Relaxed crystal structures

La2Bi2Ti3O12 (Fmm2), relaxed in r2SCAN:
{"group": "Fmm2", "cell": {"a": 33.072, "b": 5.429, "c": 5.439}, "sites": [["Bi", "8d", 0.2885, 0, 0.04], ["La", "8d", 0.4349, 0, -0.0434], ["Ti", "4a", 0, 0, -0.0443], ["Ti", "8d", 0.1274, 0, -0.0414], ["O", "8c", 0, 0.2508, 0.2033], ["O", "8b", 0.25, 0.25, 0.2535], ["O", "8d", 0.0583, 0, -0.0458], ["O", "16e", 0.115, 0.2504, 0.2046], ["O", "8d", 0.181, 0, -0.0555]]}

La2Bi2Ti3O12 (Imm2), relaxed in r2SCAN:
{"group": "Imm2", "cell": {"a": 33.073, "b": 3.826, "c": 3.849}, "sites": [["Bi", "4c", 0.2884, 0, 0.1], ["La", "4c", 0.4348, 0, -0.0138], ["Ti", "2a", 0, 0, -0.0153], ["Ti", "4c", 0.1277, 0, -0.0114], ["O", "2b", 0, 0.5, -0.0215], ["O", "2a", 0, 0, 0.4818], ["O", "4c", 0.2504, 0, 0.5587], ["O", "4c", 0.0584, 0, -0.0177], ["O", "4c", 0.115, 0, 0.4836], ["O", "4c", 0.3846, 0, 0.4825], ["O", "4c", 0.1813, 0, -0.0294]]}

Na2La2Ti3O10 (I4/mmm), relaxed in r2SCAN:
{"group": "I4/mmm", "cell": {"a": 3.903, "c": 27.708}, "sites": [["Na", "4d", 0, 0.5, 0.25], ["La", "4e", 0, 0, 0.4233], ["Ti", "2a", 0, 0, 0], ["Ti", "4e", 0, 0, 0.1486], ["O", "4c", 0, 0.5, 0], ["O", "4e", 0, 0, 0.0689], ["O", "8g", 0, 0.5, 0.1349], ["O", "4e", 0, 0, 0.2123]]}
